Relaxed structures: amorphous SiO2/HfO2 with an oxide layer of 75% Nb and 25% Ra

Each slab has the added oxide between SiO2 below and HfO2 above. Learned potentials melted, quenched and relaxed it. DFT then relaxed only its middle, for up to 12 steps.

A slab (Hf24Nb6O113Ra2Si24), relaxed in r2SCAN:
169
Lattice="10.5 0 0 0 10.5 0 0 0 30" pbc="T T F"
O 6.418 1.572 5.373
O 6.151 4.342 5.399
O 4.098 6.416 5.374
O 1.29 6.825 5.418
O 8.534 3.008 5.545
O 9.166 7.465 5.518
O 7.341 9.453 5.679
O 0.769 2.7 5.944
Si 6.956 3.012 5.942
O 6.619 6.899 5.95
O 4.811 10.078 5.938
O 10.021 4.987 6.007
Si 5.498 5.743 6.006
Si 6.309 0.128 6.132
Si 10.364 6.546 6.148
Si 2.75 7.057 6.113
Si 7.791 7.989 6.232
O 2.774 8.665 6.344
O 2.642 0.963 6.403
Si 9.867 3.431 6.353
Si 3.431 10.082 6.766
Si 2.055 2.389 6.901
O 3.116 3.634 6.921
O 5.06 5.32 7.512
O 2.64 6.227 7.507
O 6.863 2.955 7.575
O 6.517 0.387 7.717
O 10.346 6.828 7.759
O 8.091 8.083 7.84
O 9.66 3.035 7.928
Si 3.524 4.917 7.865
O 3.594 10.123 8.373
O 1.585 2.335 8.459
Si 6.589 1.735 8.602
Si 9.029 7.041 8.679
O 8.13 5.674 8.853
Si 0.162 2.661 9.139
O 5.134 2.217 9.271
O 3.556 4.391 9.419
O 4.036 7.771 9.673
Si 3.273 9.218 9.745
O 7.57 1.586 9.817
O 9.767 7.945 9.778
O 10.153 1.338 9.916
O 0.351 3.964 10.04
O 1.715 8.83 10.103
Si 4.492 3.343 10.164
O 5.852 5.95 10.32
Si 7.465 5.817 10.435
Si 0.572 7.865 10.749
Si 8.782 1.077 10.758
O 1.005 6.326 10.935
Si 4.768 7.022 10.944
O 3.846 10.081 11.003
O 7.796 4.416 11.141
O 8.525 10.018 11.056
O 7.989 7.151 11.249
Si 0.818 4.769 11.377
O 4.707 3.342 11.699
O 5.516 8.222 11.722
Si 8.673 8.578 11.855
O 8.838 2.12 11.997
O 2.164 4.196 11.982
O 3.785 6.28 11.957
O 10.293 8.372 12.099
Si 8.682 3.713 12.33
Si 4.658 9.491 12.311
O 10.081 4.532 12.406
O 5.823 0.035 12.786
Nb 3.822 4.594 13.035
O 7.963 8.899 13.269
O 3.72 9.036 13.523
O 7.945 3.871 13.72
Si 6.842 9.935 13.916
O 5.441 5.129 13.956
O 3.127 3.836 14.446
O 7.623 0.49 14.816
O 5.984 8.954 14.889
Nb 6.71 4.243 15.129
O 6.01 2.545 15.196
O 3.252 6.644 15.302
Nb 4.161 8.373 15.417
O 7.885 5.783 15.753
O 3.169 9.579 16.185
Ra 3.281 1.841 16.332
Ra 8.152 8.556 16.516
Nb 7.372 1.524 16.563
O 7.953 3.424 16.565
O 5.35 4.448 16.847
Nb 3.836 5.574 16.835
O 0.099 3.928 16.988
Nb 9.245 5.117 16.984
O 5.011 7.438 17.008
O 5.867 0.506 17.107
O 8.805 0.633 17.117
O 2.625 4.355 17.195
O 10.047 6.834 17.322
O 6.872 2.229 18.733
O 1.58 1.956 18.767
O 9 4.926 18.826
O 3.937 5.889 18.81
O 6.776 9.037 18.841
O 4.325 2.104 18.882
O 1.486 9.171 18.856
O 6.527 5.664 18.997
O 9.481 9.15 18.965
O 4.267 9.217 19.017
Hf 5.583 0.327 19.147
O 9.607 2.065 19.095
Hf 0.374 3.698 19.167
Hf 5.611 3.832 19.172
O 1.146 5.633 19.154
Hf 0.331 7.511 19.183
Hf 5.46 7.454 19.207
Hf 0.277 0.353 19.319
Hf 2.947 2.074 20.405
Hf 8.106 9.098 20.448
Hf 8.18 2.147 20.457
Hf 2.742 5.637 20.482
Hf 8.004 5.595 20.513
Hf 2.885 9.161 20.458
O 7.035 0.391 20.575
O 1.807 3.759 20.64
O 1.734 0.382 20.743
O 6.963 3.815 20.708
O 9.507 7.232 20.745
O 6.971 7.392 20.727
O 1.759 7.452 20.71
O 4.31 3.941 20.775
O 9.54 0.316 20.939
O 4.299 0.421 20.894
O 9.568 3.869 20.935
O 4.27 7.35 20.889
O 3.147 2.11 22.563
O 8.397 2.11 22.566
O 3.147 5.612 22.563
O 8.397 5.611 22.565
O 3.148 9.11 22.562
O 8.397 9.108 22.564
O 0.424 2.107 22.765
O 5.676 2.109 22.761
O 0.425 5.607 22.763
O 5.676 5.609 22.76
O 0.425 9.108 22.762
O 5.675 9.11 22.759
Hf 4.564 0.36 23.047
Hf 9.814 0.355 23.05
Hf 4.564 3.86 23.046
Hf 4.563 7.359 23.045
Hf 9.813 3.857 23.051
Hf 9.813 7.357 23.05
Hf 1.9 2.107 24.15
Hf 1.9 5.606 24.15
Hf 1.901 9.106 24.149
Hf 7.149 9.108 24.149
Hf 7.149 2.108 24.15
Hf 7.15 5.608 24.15
O 3.197 0.359 24.519
O 8.446 0.358 24.523
O 3.196 3.859 24.518
O 8.445 3.86 24.524
O 3.197 7.359 24.521
O 8.446 7.359 24.524
O 0.755 0.356 24.575
O 6.004 0.36 24.572
O 0.755 3.857 24.578
O 6.004 3.86 24.573
O 0.757 7.357 24.575
O 6.005 7.36 24.572

A slab (Hf24Nb6O113Ra2Si24), relaxed in r2SCAN:
169
Lattice="10.5 0 0 0 10.5 0 0 0 30" pbc="T T F"
O 2.559 4.74 5.395
O 4.433 6.752 5.409
O 5.259 4.156 5.465
O 10.474 4.151 5.732
Si 4.066 5.213 5.843
O 2.59 8.597 5.842
O 5.955 1.586 5.95
O 5.133 9.379 5.905
O 7.864 3.404 6.143
O 10.284 9.016 6.12
Si 4.122 8.143 6.248
Si 6.244 3.152 6.329
Si 1.242 4.993 6.347
O 0.971 6.608 6.378
O 7.634 10.082 6.406
Si 1.165 8.214 6.549
Si 6.064 0.06 6.563
Si 9.262 3.897 6.807
Si 8.955 9.348 7.045
O 3.843 5.244 7.442
O 9.126 5.378 7.449
O 8.441 7.936 7.619
O 4.256 7.725 7.846
O 5.896 3.523 7.875
O 1.379 4.453 7.898
O 9.848 2.943 8.021
O 5.434 0.229 8.063
O 1.408 8.662 8.082
O 6.817 6.023 8.223
Si 8.358 6.497 8.299
O 9.446 10.3 8.259
Si 3.867 6.323 8.636
Si 6.134 4.733 8.936
Si 0.545 3.571 8.996
O 7.572 1.431 9.264
O 2.467 6.549 9.333
Si 6.284 0.394 9.421
Si 8.592 0.159 9.549
Si 1.716 7.959 9.533
O 4.853 5.533 9.626
O 7.309 9.621 9.707
O 1.297 2.432 9.777
O 8.705 6.462 9.847
O 0.11 4.697 10.177
O 6.756 4.183 10.383
O 0.421 7.48 10.363
Si 10.062 6.148 10.643
O 2.632 8.797 10.553
O 5.371 0.684 10.684
O 9.606 0.273 10.788
O 2.418 0.668 11.285
Nb 1.477 2.2 11.708
Si 6.5 4.704 11.925
Si 2.792 9.705 11.868
O 2.772 3.508 11.995
O 6.837 6.292 11.983
O 10.076 2.377 12.115
Si 9.196 1.027 12.181
O 9.539 6.287 12.21
O 7.598 1.052 12.258
O 8.16 8.637 12.27
O 4.999 4.563 12.527
O 4.271 9.669 12.502
Nb 5.725 0.448 12.586
Si 8.097 7.069 12.571
O 7.419 3.972 13.037
O 4.842 1.997 13.073
Si 4.007 3.424 13.068
O 1.754 9.381 13.078
O 9.806 0.038 13.403
O 1.645 1.629 13.546
O 1.494 6.01 13.774
O 6.448 10.006 14.038
O 8.164 7.128 14.24
Hf 8.254 9.209 14.229
Si 0.644 9.803 14.161
O 9.494 4.636 14.415
Si 8.098 3.826 14.515
Nb 10.444 6.291 14.479
O 3.41 3.457 14.555
O 10.358 8.418 14.557
O 8.409 2.224 14.653
Nb 2.331 1.798 15.353
O 1.068 0.064 15.55
O 7.239 4.301 15.825
O 8.647 10.363 15.878
O 3.894 1.133 16.067
Si 8.417 1.46 16.101
O 0.393 6.033 16.267
O 1.628 2.941 16.451
Ra 3.074 5.17 16.581
O 5.475 9.526 16.648
O 6.93 1.756 16.733
O 9.492 2.225 17.007
Nb 5.368 0.65 17.32
O 2.093 8.915 17.55
O 9.88 8.079 17.589
Hf 6.815 3.926 17.789
Nb 0.361 9.696 17.753
O 5.099 2.891 18.023
O 5.563 5.574 18.127
Ra 7.129 8.016 18.078
Hf 10.254 6.16 18.177
O 1.126 1.025 18.505
O 0.667 4.26 18.533
O 8.384 5.319 18.468
O 9.252 10.429 18.644
O 6.599 0.068 18.767
O 1.697 6.438 18.775
Hf 10.184 2.511 18.861
O 4.264 0.685 18.989
O 8.189 2.814 19.28
O 4.732 8.049 19.384
Hf 2.675 8.144 19.364
O 0.825 9.147 19.647
Hf 4.677 2.64 19.954
O 3.434 4.295 19.964
Hf 5.023 5.87 20.106
Hf 8.059 0.452 20.201
O 6.209 4.101 20.169
O 10.057 6.277 20.337
Hf 1.572 0.396 20.4
Hf 1.468 5.044 20.351
Hf 5.175 9.929 20.419
Hf 8.381 4.746 20.481
O 10.128 1.242 20.727
O 10.201 3.816 20.716
O 3.102 9.554 20.742
O 6.273 1.454 20.833
O 6.773 6.508 20.783
O 3.035 6.648 20.831
O 7.029 9.313 20.764
O 2.994 1.788 20.865
O 1.35 0.255 22.441
O 4.848 0.255 22.441
O 8.352 0.255 22.441
O 1.348 5.506 22.439
O 4.85 5.506 22.439
O 8.351 5.506 22.438
O 1.35 2.78 22.633
O 4.85 2.781 22.635
O 8.347 2.781 22.633
O 1.349 8.032 22.631
O 4.85 8.032 22.634
O 8.349 8.031 22.633
Hf 3.099 1.666 22.924
Hf 6.598 1.666 22.924
Hf 10.098 1.666 22.922
Hf 3.099 6.917 22.921
Hf 6.599 6.917 22.922
Hf 10.099 6.916 22.921
Hf 1.35 4.252 24.022
Hf 4.85 4.253 24.022
Hf 8.349 4.253 24.022
Hf 1.35 9.502 24.023
Hf 4.85 9.502 24.024
Hf 8.351 9.502 24.024
O 3.099 0.296 24.399
O 6.599 0.295 24.398
O 10.1 0.296 24.398
O 3.099 3.105 24.448
O 10.099 3.105 24.445
O 3.098 5.546 24.395
O 6.601 5.546 24.395
O 10.098 5.546 24.395
O 3.098 8.354 24.447
O 6.6 8.354 24.449
O 10.1 8.354 24.447
O 6.599 3.104 24.451

A slab (Hf24Nb6O113Ra2Si24), relaxed in r2SCAN:
169
Lattice="10.5 0 0 0 10.5 0 0 0 30" pbc="T T F"
O 8.712 0.802 5.385
O 0.924 1.578 5.499
O 3.072 6.178 5.54
O 3.571 0.845 5.552
O 9.361 3.34 5.627
O 2.744 3.464 5.64
O 8.337 8.736 5.826
O 6.132 10.405 5.783
O 0.664 5.128 5.948
Si 9.87 1.815 5.964
O 8.807 6.131 6.036
O 4.128 8.732 6.01
Si 2.43 1.911 6.069
Si 7.721 10.218 6.128
Si 2.249 4.91 6.189
Si 4.583 10.281 6.309
Si 9.651 4.77 6.37
Si 3.612 7.319 6.597
Si 8.448 7.494 6.866
O 4.711 6.505 7.475
O 9.931 1.533 7.568
O 7.008 7.413 7.56
O 2.352 7.602 7.606
O 2.51 1.845 7.696
O 7.852 10.403 7.741
O 2.392 4.998 7.814
O 4.439 0.126 7.912
O 9.295 4.494 7.943
O 9.434 7.773 8.144
O 7.606 2.42 8.237
O 6.715 4.896 8.325
Si 6.062 6.389 8.335
Si 8.604 1.15 8.422
Si 2.115 6.365 8.645
Si 3.667 1.329 8.714
Si 7.96 3.932 8.695
O 4.771 2.489 9.09
O 0.63 6.199 9.246
Si 9.962 7.262 9.55
O 5.804 6.989 9.767
O 3.077 6.652 9.918
O 8.936 0.876 9.965
O 2.821 0.944 10.104
O 8.461 4.125 10.264
O 0.098 8.474 10.393
O 8.783 6.613 10.462
Si 5.195 2.747 10.654
O 6.743 2.663 11.016
O 4.527 4.182 10.988
Si 8.332 5.332 11.335
Si 6.056 7.127 11.313
Si 3.099 6.918 11.511
Nb 8.158 1.507 11.615
Si 2.999 1.453 11.67
O 4.618 1.613 11.686
O 6.867 8.451 11.666
O 6.759 5.682 11.792
Si 0.598 8.242 11.916
O 2.231 8.224 11.905
O 2.476 2.971 12
O 4.625 7.138 12.068
O 2.613 5.563 12.238
Si 3.496 4.218 12.273
O 0.259 6.748 12.453
O 9.316 2.301 12.591
O 7.244 0.266 12.656
O 8.934 5.116 12.827
O 2.466 0.575 12.919
O 10.28 9.22 12.859
O 4.503 4.263 13.543
Nb 7.015 9.04 13.544
Si 10.071 5.969 13.682
O 7.127 7.186 13.897
Hf 6.092 5.366 14.044
O 0.579 4.957 14.423
Si 2.011 0.898 14.474
O 5.44 9.1 14.568
O 0.529 0.396 14.778
O 2.017 2.507 14.804
O 9.568 7.021 14.824
Hf 10.274 9.089 14.854
O 8.252 9.706 14.852
O 7.013 4.138 15.214
O 5.148 6.447 15.394
O 1.619 8.448 15.382
O 3.005 0.244 15.59
Nb 0.586 3.477 15.626
O 9.565 2.543 15.656
Si 5.442 7.972 15.802
O 7.396 1.488 16.527
O 9.176 4.949 16.62
O 6.897 8.168 16.572
Nb 7.985 3.361 16.742
O 4.325 8.522 16.821
O 9.497 8.76 16.839
Nb 2.405 9.241 16.865
Hf 8.639 6.817 17.003
Hf 7.864 10.121 16.991
Ra 4.686 1.753 17.088
O 1.117 3.458 17.372
O 1.005 10.325 17.634
O 6.579 3.749 17.903
O 1.538 7.946 17.979
O 7.314 6.341 18.419
O 6.467 10.136 18.399
O 8.994 3.075 18.524
O 3.645 10.034 18.548
O 4.082 3.724 18.626
O 9.688 7.158 18.744
O 9.033 10.368 18.715
O 4.552 6.779 18.756
Nb 0.043 9.01 18.844
Hf 5.155 8.622 19.007
Hf 5.502 5.111 19.098
Hf 0.424 2.66 19.2
O 2.046 1.586 19.552
O 1.42 4.021 20.102
Ra 2.032 6.526 20.137
O 1.265 9.341 20.201
Hf 8.274 6.689 20.29
O 6.818 8.412 20.28
O 7.084 1.56 20.431
Hf 3.252 3.231 20.351
Hf 8.085 3.232 20.407
Hf 7.797 10.194 20.367
Hf 2.954 10.466 20.394
O 6.955 4.964 20.503
O 9.363 8.68 20.704
O 9.77 1.946 20.771
O 4.296 4.948 20.824
O 9.481 5.17 20.821
O 4.193 8.831 20.761
O 4.236 1.531 20.862
O 3.076 3.369 22.472
O 8.331 3.387 22.472
O 3.082 6.858 22.478
O 8.334 6.887 22.471
O 3.076 10.382 22.481
O 8.328 10.376 22.48
O 0.353 3.38 22.674
O 5.605 3.378 22.66
O 0.361 6.881 22.671
O 5.607 6.875 22.661
O 0.354 10.378 22.686
O 5.6 10.379 22.676
Hf 4.484 1.63 22.962
Hf 9.742 1.63 22.964
Hf 4.486 5.125 22.956
Hf 9.741 5.133 22.957
Hf 4.493 8.624 22.959
Hf 9.741 8.628 22.969
Hf 1.825 3.376 24.061
Hf 7.07 3.382 24.052
Hf 1.825 6.872 24.063
Hf 7.075 6.878 24.052
Hf 1.826 10.376 24.07
Hf 7.073 10.38 24.06
O 3.115 1.629 24.438
O 8.361 1.637 24.426
O 3.115 5.116 24.432
O 8.362 5.137 24.423
O 3.117 8.62 24.426
O 8.365 8.629 24.436
O 0.674 1.631 24.494
O 5.922 1.635 24.485
O 0.672 5.131 24.49
O 5.92 5.129 24.482
O 0.676 8.623 24.5
O 5.926 8.626 24.484

A slab (Hf24Nb6O113Ra2Si24), relaxed in r2SCAN:
169
Lattice="10.5 0 0 0 10.5 0 0 0 30" pbc="T T F"
O 4.519 5.859 5.333
O 4.384 8.617 5.435
O 6.736 7.377 5.472
O 4.951 3.143 5.668
O 8.844 5.83 5.811
O 5.227 0.574 5.87
Si 5.155 7.275 5.856
O 8.979 3.137 6.009
O 2.621 10.382 6.122
O 0.638 4.596 6.267
Si 4.517 4.554 6.324
Si 4.161 9.939 6.341
Si 8.043 7.101 6.407
O 8.569 0.456 6.516
Si 9.541 4.578 6.526
O 9.036 8.365 6.469
O 1.422 2.11 6.577
Si 5.426 1.963 6.685
Si 8.461 1.982 7.031
O 3.075 4.313 7.018
Si 1.624 3.633 7.131
Si 1.598 0.597 7.158
O 6.899 2.22 7.25
Si 9.264 9.726 7.306
O 5.689 4.797 7.431
O 0.322 10.137 7.35
O 5.017 7.252 7.483
O 7.51 6.721 7.905
O 4.508 1.939 8.039
O 4.37 9.854 7.981
O 9.303 4.631 8.16
Si 6.006 6.187 8.203
O 9.339 2.092 8.412
O 2.257 0.732 8.636
O 1.1 3.578 8.684
Si 3.866 0.668 8.822
O 8.564 9.489 8.773
Si 10.008 3.449 9.045
O 0.594 8.362 9.469
O 5.465 6.014 9.717
Si 9.735 9.219 9.919
O 2.853 6.773 9.98
O 4.163 0.683 10.416
O 10.306 0.139 10.518
Si 1.797 7.885 10.491
O 9.698 3.591 10.596
Si 4.18 6.145 10.719
O 2.741 9.122 10.904
O 9.107 8.374 11.148
O 3.642 4.72 11.332
Si 3.325 10.435 11.594
O 1.005 7.425 11.84
Si 0.342 0.497 12.01
O 4.705 7.001 11.974
O 1.982 0.739 12.134
O 7.696 2.589 12.116
Si 9.208 3.127 12.072
Si 10.142 8.135 12.389
O 10.227 1.909 12.498
O 4.785 2.818 12.665
Si 3.958 4.198 12.831
O 0.02 9.655 12.915
O 4.265 10.216 12.906
O 9.371 4.461 13.013
O 7.136 5.97 13.027
O 6.222 8.339 13.195
Si 5.678 6.716 13.327
O 9.505 7.115 13.432
O 6.787 0.393 13.591
Nb 6.394 2.311 13.574
Si 8.607 5.758 13.617
O 4.769 5.273 13.701
Si 5.661 9.734 13.682
O 2.637 3.842 13.804
O 7.208 3.456 14.609
Ra 2.309 1.19 15.037
O 10.038 0.982 15.051
O 5.588 6.988 15.069
O 5.088 1.844 15.184
O 8.649 5.744 15.28
O 2.595 6.489 15.306
O 5.308 9.612 15.299
O 1.93 9.244 15.507
Nb 2.472 4.657 15.556
O 8.662 8.781 15.813
Nb 9.02 0.186 16.216
O 0.898 4.274 16.412
Nb 2.074 7.853 16.529
O 7.615 1.376 16.594
Nb 8.947 7.064 16.594
O 0.308 7.295 16.61
Nb 5.691 8.058 16.551
O 3.686 4.026 16.736
Hf 5.554 0.93 16.81
Ra 7.191 4.106 17.198
O 7.129 6.997 17.218
O 3.93 7.913 17.21
O 6.628 9.659 17.378
O 3.863 0.109 17.456
O 10.256 10.494 17.609
O 9.316 5.869 18.143
O 5.326 2.361 18.405
Hf 0.371 4.434 18.532
O 2.208 5.576 18.521
O 9.367 3.111 18.637
O 1.871 8.238 18.588
O 5.314 5.238 18.725
O 1.882 2.964 18.778
Hf 3.705 4.151 18.92
O 8.986 8.45 18.91
O 5.552 8.005 18.959
Hf 3.783 9.304 18.986
Hf 7.108 9.364 19.335
Hf 0.343 9.538 19.277
O 7.611 0.744 19.724
O 2.255 10.469 19.71
O 5.255 10.352 19.957
O 0.256 5.641 20.242
O 10.447 0.645 20.336
Hf 5.693 1.755 20.296
Hf 9.008 2.121 20.312
O 7.403 5.7 20.309
Hf 5.561 6.474 20.307
Hf 2.061 6.722 20.306
Hf 9.015 6.779 20.251
Hf 1.813 1.778 20.388
O 3.794 2.686 20.65
O 3.663 5.455 20.608
O 3.611 8.092 20.735
O 0.321 8.157 20.803
O 7.215 2.965 20.871
O 0.285 3.059 20.899
O 7.3 8.154 20.892
O 2.011 1.716 22.488
O 5.503 1.714 22.49
O 8.998 1.714 22.491
O 2.008 6.972 22.464
O 5.501 6.967 22.468
O 8.999 6.969 22.465
O 2.008 4.242 22.674
O 5.503 4.24 22.684
O 9.004 4.239 22.679
O 2.01 9.499 22.662
O 5.513 9.497 22.665
O 9.008 9.497 22.663
Hf 0.258 8.382 22.942
Hf 3.76 8.38 22.944
Hf 7.258 8.379 22.946
Hf 0.256 3.128 22.971
Hf 3.755 3.124 22.976
Hf 7.253 3.126 22.977
Hf 2.011 0.458 24.066
Hf 5.51 0.458 24.069
Hf 9.008 0.458 24.068
Hf 2.007 5.72 24.053
Hf 5.503 5.72 24.06
Hf 9.005 5.72 24.055
O 0.257 1.753 24.441
O 0.255 7.012 24.414
O 3.753 7.012 24.421
O 7.253 7.012 24.422
O 3.757 1.752 24.45
O 7.253 1.754 24.451
O 0.258 4.572 24.489
O 3.752 4.57 24.496
O 7.255 4.573 24.494
O 0.26 9.81 24.48
O 3.761 9.808 24.48
O 7.262 9.809 24.485

A slab (Hf24Nb6O113Ra2Si24), relaxed in r2SCAN:
169
Lattice="10.5 0 0 0 10.5 0 0 0 30" pbc="T T F"
O 7.79 6.24 5.329
O 10.41 6.859 5.319
O 4.939 6.402 5.38
O 6.233 4.165 5.554
O 9.533 4.225 5.659
O 2.525 7.428 5.703
O 0.733 9.463 5.69
O 2.498 0.951 5.869
Si 6.339 5.727 5.884
Si 9.263 5.832 5.911
O 10.414 1.648 5.975
O 7.831 2.153 5.95
Si 0.988 7.881 6.039
O 5.089 1.95 6.112
Si 1.001 0.464 6.316
Si 6.422 2.822 6.421
Si 9.294 2.764 6.384
Si 3.802 6.824 6.495
Si 3.625 1.691 6.78
O 2.949 3.075 7.267
O 3.467 5.588 7.529
O 6.349 5.993 7.49
O 9.305 6.053 7.535
O 4.55 7.909 7.461
O 0.857 7.606 7.641
O 0.977 0.293 7.922
O 1.061 4.887 7.878
O 3.947 0.714 8.014
O 9.174 3.035 8.008
O 6.599 3.22 8.008
O 7.126 8.416 7.965
Si 2.572 4.368 8.141
Si 5.906 7.375 8.196
Si 0.24 6.236 8.271
O 9.079 9.995 8.654
O 6.504 0.295 8.758
Si 7.905 3.385 8.985
Si 7.565 9.588 8.984
Si 0.106 10.373 9.226
Si 4.876 0.41 9.268
O 2.712 4.005 9.684
O 8.076 4.876 9.672
O 5.665 7.227 9.795
O 0.124 6.207 9.876
O 3.994 9.631 9.926
O 1.191 9.401 9.969
O 4.83 1.696 10.256
O 8.204 2.423 10.28
O 10.294 0.879 10.418
O 7.391 9.057 10.513
O 2.396 7.335 10.626
Si 2.617 8.969 10.609
O 0.316 3.277 10.803
Si 1.875 3.664 11.041
Si 9.617 2.179 11.081
Si 6.382 7.908 11.094
Nb 8.811 5.82 11.239
Si 1.158 6.471 11.225
O 2.733 2.484 11.741
Si 4.285 1.961 11.765
O 1.81 5.1 11.795
O 7.292 6.797 11.827
O 10.373 6.869 12.104
O 5.35 8.497 12.167
O 2.804 9.246 12.203
O 8.861 4.515 12.309
O 4.551 0.561 12.492
O 9.354 1.915 12.649
O 5.142 3.03 12.603
Si 4.277 9.52 12.847
O 7.345 3.143 13.954
Si 8.835 2.557 14.061
Si 5.77 2.934 14.104
O 4.476 9.38 14.435
O 9.863 3.656 14.665
O 2.473 0.87 14.77
O 5.488 1.578 14.948
O 5.074 4.123 15.002
O 8.264 8.926 15.029
O 8.825 1.353 15.179
O 8.177 5.929 15.46
Nb 3.939 0.437 15.606
Nb 9.812 5.356 15.718
O 1.617 4.744 15.813
Ra 5.967 7.46 15.911
O 3.287 7.196 15.998
O 0.311 6.967 16.106
Nb 8.463 10.218 16.175
Ra 0.914 2.142 16.558
Nb 1.991 6.269 16.746
O 3.741 2.131 16.818
Nb 4.799 3.641 16.844
O 3.449 9.994 17.119
O 10.066 10.079 17.14
O 6.881 9.896 17.184
O 6.586 4.006 17.303
O 9.884 4.662 17.436
O 3.761 5.027 17.496
O 1.738 6.035 18.79
O 1.511 0.735 18.925
O 4.999 8.535 19.03
O 1.54 8.695 19.046
O 5.094 0.563 19.075
O 8.484 0.569 19.069
O 4.876 3.253 19.06
O 8.608 8.562 19.079
O 8.612 3.225 19.201
O 1.518 3.508 19.206
Hf 10.304 9.941 19.207
Hf 3.278 9.972 19.158
Hf 6.833 4.33 19.267
Hf 6.774 9.877 19.277
Hf 10.179 4.582 19.448
Hf 3.314 4.686 19.551
O 8.203 5.745 19.605
O 5.372 5.71 19.698
Hf 1.56 7.358 20.541
Hf 5.016 1.88 20.626
Hf 1.526 1.983 20.602
Hf 4.913 7.392 20.645
Hf 8.691 7.381 20.633
Hf 8.538 1.848 20.66
O 10.415 6.148 20.695
O 3.246 0.841 20.763
O 10.318 0.814 20.796
O 6.773 0.724 20.908
O 3.197 6.154 20.896
O 6.728 3.309 21.05
O 6.791 8.356 21.009
O 3.274 8.676 21.024
O 10.277 3.346 21.121
O 3.305 3.355 21.116
O 10.328 8.65 21.052
O 1.535 2.192 22.754
O 5.033 2.191 22.754
O 8.534 2.191 22.755
O 1.532 7.441 22.755
O 5.035 7.441 22.757
O 8.534 7.442 22.757
O 1.538 4.717 22.947
O 1.535 9.967 22.95
O 5.037 9.966 22.95
O 5.034 4.716 22.95
O 8.535 4.715 22.953
O 8.534 9.965 22.954
Hf 3.285 3.602 23.239
Hf 6.783 3.603 23.239
Hf 10.286 3.603 23.238
Hf 3.285 8.854 23.239
Hf 6.784 8.852 23.244
Hf 10.285 8.852 23.241
Hf 1.536 0.939 24.337
Hf 5.036 0.937 24.337
Hf 8.535 0.938 24.339
Hf 1.536 6.187 24.337
Hf 5.034 6.187 24.34
Hf 8.536 6.187 24.34
O 3.285 2.231 24.71
O 6.781 2.229 24.709
O 10.286 2.229 24.708
O 3.281 7.481 24.709
O 6.784 7.48 24.715
O 10.285 7.477 24.712
O 3.286 5.04 24.766
O 6.783 5.041 24.764
O 10.288 5.037 24.763
O 3.286 10.29 24.764
O 6.784 10.29 24.768
O 10.286 10.29 24.764
